Relaxed surfaces of PrNiP (P63/mmc)

Miller indices refer to the conventional cell with roughly a = 4.0 Å, c = 8.0 Å. A slab's termination, or an adsorbate's site, needn't be the most stable one. Unless it was free, the lattice is the bulk crystal's, which may come from another functional.

A (10-12) slab (6 Ni, 6 P and 6 Pr atoms), relaxed in RPBE:
18
Lattice="4.0087 0 0 0 10.8145 0 0 0 21.7704" pbc="T T F"
P 0 6.299 7.942
Ni 2.004 0.759 8.004
Pr 2.004 8.469 8.183
Pr 0 3.25 8.381
P 0 0.085 8.572
Ni 2.004 5.453 8.655
Ni 0 9.48 10.391
P 2.004 4.023 10.527
Pr 2.004 0.95 10.885
Pr 0 6.357 10.885
P 2.004 8.691 11.243
Ni 0 3.234 11.379
Ni 2.004 7.26 13.115
P 0 1.814 13.199
Pr 0 9.463 13.39
Pr 2.004 4.245 13.587
Ni 2.004 1.14 13.767
P 0 6.415 13.829

A (10-12) slab with C added as an adsorbate (1 C, 12 Ni, 12 P and 12 Pr atoms), relaxed in RPBE with the first 20 atoms held:
37
Lattice="8.0173 0 0 0 10.8145 0 0 0 21.7704" pbc="T T F"
P 0 6.299 6.692
P 4.009 6.299 6.692
Ni 2.004 0.759 6.754
Ni 6.013 0.759 6.754
Pr 2.004 8.469 6.933
Pr 6.013 8.469 6.933
Pr 0 3.25 7.131
Pr 4.009 3.25 7.131
P 0 0.085 7.322
P 4.009 0.085 7.322
Ni 2.004 5.453 7.405
Ni 6.013 5.453 7.405
Ni 0 9.48 9.141
Ni 4.009 9.48 9.141
P 2.004 4.023 9.277
P 6.013 4.023 9.277
Pr 2.004 0.95 9.635
Pr 6.013 0.95 9.635
Pr 0 6.357 9.635
Pr 4.009 6.357 9.635
Ni 0 3.289 9.998
P 2.011 8.677 9.988
P 6.006 8.677 9.988
Ni 4.009 3.226 10.153
P 0 2.172 11.821
Ni 2.014 7.19 11.854
Ni 6.004 7.19 11.854
P 4.009 1.74 12.012
Pr 0 9.236 12.178
Pr 4.009 9.471 12.167
Pr 2.064 4.226 12.37
Pr 5.953 4.226 12.37
Ni 1.837 1.036 12.624
Ni 6.18 1.036 12.624
P 0 6.294 12.567
P 4.009 6.409 12.602
C 0 0.806 13.015

A (10-12) slab with C added as an adsorbate (1 C, 12 Ni, 12 P and 12 Pr atoms), relaxed in RPBE with the first 20 atoms held:
37
Lattice="8.0173 0 0 0 10.8145 0 0 0 21.7704" pbc="T T F"
P 0 6.299 6.692
P 4.009 6.299 6.692
Ni 2.004 0.759 6.754
Ni 6.013 0.759 6.754
Pr 2.004 8.469 6.933
Pr 6.013 8.469 6.933
Pr 0 3.25 7.131
Pr 4.009 3.25 7.131
P 0 0.085 7.322
P 4.009 0.085 7.322
Ni 2.004 5.453 7.405
Ni 6.013 5.453 7.405
Ni 0 9.48 9.141
Ni 4.009 9.48 9.141
P 2.004 4.023 9.277
P 6.013 4.023 9.277
Pr 2.004 0.95 9.635
Pr 6.013 0.95 9.635
Pr 0 6.357 9.635
Pr 4.009 6.357 9.635
P 6.013 8.644 9.908
P 2.004 8.689 9.952
Ni 4.012 3.244 10.151
Ni 8.014 3.244 10.151
Ni 6.013 7.12 11.819
P 0.091 1.822 11.994
P 3.917 1.822 11.994
Ni 2.004 7.705 12.103
Pr 2.004 4.213 12.328
Pr 4.317 9.505 12.26
Pr 7.709 9.505 12.26
Pr 6.013 4.247 12.377
Ni 2.004 0.61 12.479
Ni 6.013 1.238 12.464
P 0.034 6.412 12.556
P 3.975 6.412 12.556
C 2.004 9.577 12.673

A (10-12) slab with C added as an adsorbate (1 C, 12 Ni, 12 P and 12 Pr atoms), relaxed in RPBE with the first 20 atoms held:
37
Lattice="8.0173 0 0 0 10.8145 0 0 0 21.7704" pbc="T T F"
P 0 6.299 6.692
P 4.009 6.299 6.692
Ni 2.004 0.759 6.754
Ni 6.013 0.759 6.754
Pr 2.004 8.469 6.933
Pr 6.013 8.469 6.933
Pr 0 3.25 7.131
Pr 4.009 3.25 7.131
P 0 0.085 7.322
P 4.009 0.085 7.322
Ni 2.004 5.453 7.405
Ni 6.013 5.453 7.405
Ni 0 9.48 9.141
Ni 4.009 9.48 9.141
P 2.004 4.023 9.277
P 6.013 4.023 9.277
Pr 2.004 0.95 9.635
Pr 6.013 0.95 9.635
Pr 0 6.357 9.635
Pr 4.009 6.357 9.635
P 2 8.683 9.991
P 6.005 8.684 9.991
Ni 4.014 3.247 10.131
Ni 0.009 3.257 10.115
C 0.229 2.157 11.574
P 3.826 1.788 11.907
Ni 2.002 7.219 11.865
Ni 6.003 7.204 11.858
Pr 7.971 9.388 12.147
Pr 3.982 9.387 12.17
Pr 6.06 4.103 12.326
Pr 1.978 4.246 12.384
Ni 1.739 1.241 12.487
P 4.023 6.332 12.559
P 8 6.395 12.593
Ni 5.652 0.897 12.706
P 7.643 1.532 13.166

A (10-12) slab (12 Ni, 12 P and 12 Pr atoms), relaxed in RPBE with the first 20 atoms held:
36
Lattice="8.0173 0 0 0 10.8145 0 0 0 21.7704" pbc="T T F"
P 0 6.299 6.692
P 4.009 6.299 6.692
Ni 2.004 0.759 6.754
Ni 6.013 0.759 6.754
Pr 2.004 8.469 6.933
Pr 6.013 8.469 6.933
Pr 0 3.25 7.131
Pr 4.009 3.25 7.131
P 0 0.085 7.322
P 4.009 0.085 7.322
Ni 2.004 5.453 7.405
Ni 6.013 5.453 7.405
Ni 0 9.48 9.141
Ni 4.009 9.48 9.141
P 2.004 4.023 9.277
P 6.013 4.023 9.277
Pr 2.004 0.95 9.635
Pr 6.013 0.95 9.635
Pr 0 6.357 9.635
Pr 4.009 6.357 9.635
P 2.005 8.69 9.992
P 6.013 8.69 9.992
Ni 0 3.233 10.13
Ni 4.009 3.233 10.13
P 0 1.808 11.948
P 4.009 1.808 11.948
Ni 2.004 7.26 11.866
Ni 6.013 7.26 11.866
Pr 0 9.462 12.136
Pr 4.009 9.462 12.136
Pr 2.004 4.245 12.332
Pr 6.013 4.245 12.332
Ni 2.004 1.144 12.519
Ni 6.013 1.144 12.519
P 0 6.417 12.579
P 4.009 6.416 12.578

A (10-12) slab with CH3 added as an adsorbate (1 C, 3 H, 12 Ni, 12 P and 12 Pr atoms), relaxed in RPBE with the first 20 atoms held:
40
Lattice="8.0173 0 0 0 10.8145 0 0 0 21.7704" pbc="T T F"
P 0 6.299 6.692
P 4.009 6.299 6.692
Ni 2.004 0.759 6.754
Ni 6.013 0.759 6.754
Pr 2.004 8.469 6.933
Pr 6.013 8.469 6.933
Pr 0 3.25 7.131
Pr 4.009 3.25 7.131
P 0 0.085 7.322
P 4.009 0.085 7.322
Ni 2.004 5.453 7.405
Ni 6.013 5.453 7.405
Ni 0 9.48 9.141
Ni 4.009 9.48 9.141
P 2.004 4.023 9.277
P 6.013 4.023 9.277
Pr 2.004 0.95 9.635
Pr 6.013 0.95 9.635
Pr 0 6.357 9.635
Pr 4.009 6.357 9.635
P 2.004 8.691 10.014
P 6.013 8.694 10.002
Ni 0.004 3.249 10.124
Ni 4.004 3.249 10.125
Ni 6.013 7.205 11.838
P 4.067 1.806 11.918
P 7.958 1.806 11.917
Ni 2.004 7.233 11.869
Pr 4.047 9.47 12.19
Pr 7.979 9.471 12.189
Pr 6.013 4.149 12.326
Pr 2.004 4.217 12.34
Ni 2.004 1.127 12.442
P 4.01 6.373 12.565
P 8.016 6.374 12.566
Ni 6.014 0.913 12.7
H 6.024 9.149 14.07
C 6.006 10.267 14.163
H 5.122 10.468 14.799
H 6.865 10.498 14.822

A (10-12) slab with CH3 added as an adsorbate (1 C, 3 H, 12 Ni, 12 P and 12 Pr atoms), relaxed in RPBE with the first 20 atoms held:
40
Lattice="8.0173 0 0 0 10.8145 0 0 0 21.7704" pbc="T T F"
P 0 6.299 6.692
P 4.009 6.299 6.692
Ni 2.004 0.759 6.754
Ni 6.013 0.759 6.754
Pr 2.004 8.469 6.933
Pr 6.013 8.469 6.933
Pr 0 3.25 7.131
Pr 4.009 3.25 7.131
P 0 0.085 7.322
P 4.009 0.085 7.322
Ni 2.004 5.453 7.405
Ni 6.013 5.453 7.405
Ni 0 9.48 9.141
Ni 4.009 9.48 9.141
P 2.004 4.023 9.277
P 6.013 4.023 9.277
Pr 2.004 0.95 9.635
Pr 6.013 0.95 9.635
Pr 0 6.357 9.635
Pr 4.009 6.357 9.635
P 2.004 8.671 9.998
P 6.013 8.686 10.001
Ni 4.012 3.247 10.13
Ni 8.014 3.247 10.13
P 0.001 1.78 11.915
P 4.008 1.779 11.915
Ni 6.013 7.257 11.869
Ni 2.004 7.38 12.144
Pr 0.015 9.439 12.16
Pr 3.994 9.439 12.161
Pr 2.004 4.243 12.306
Pr 6.013 4.202 12.361
Ni 6.013 1.126 12.524
P 4.046 6.317 12.529
P 7.98 6.317 12.529
Ni 2.004 1.192 12.55
C 2.004 8.643 13.898
H 2.006 9.78 13.89
H 1.135 8.365 14.522
H 2.869 8.359 14.525
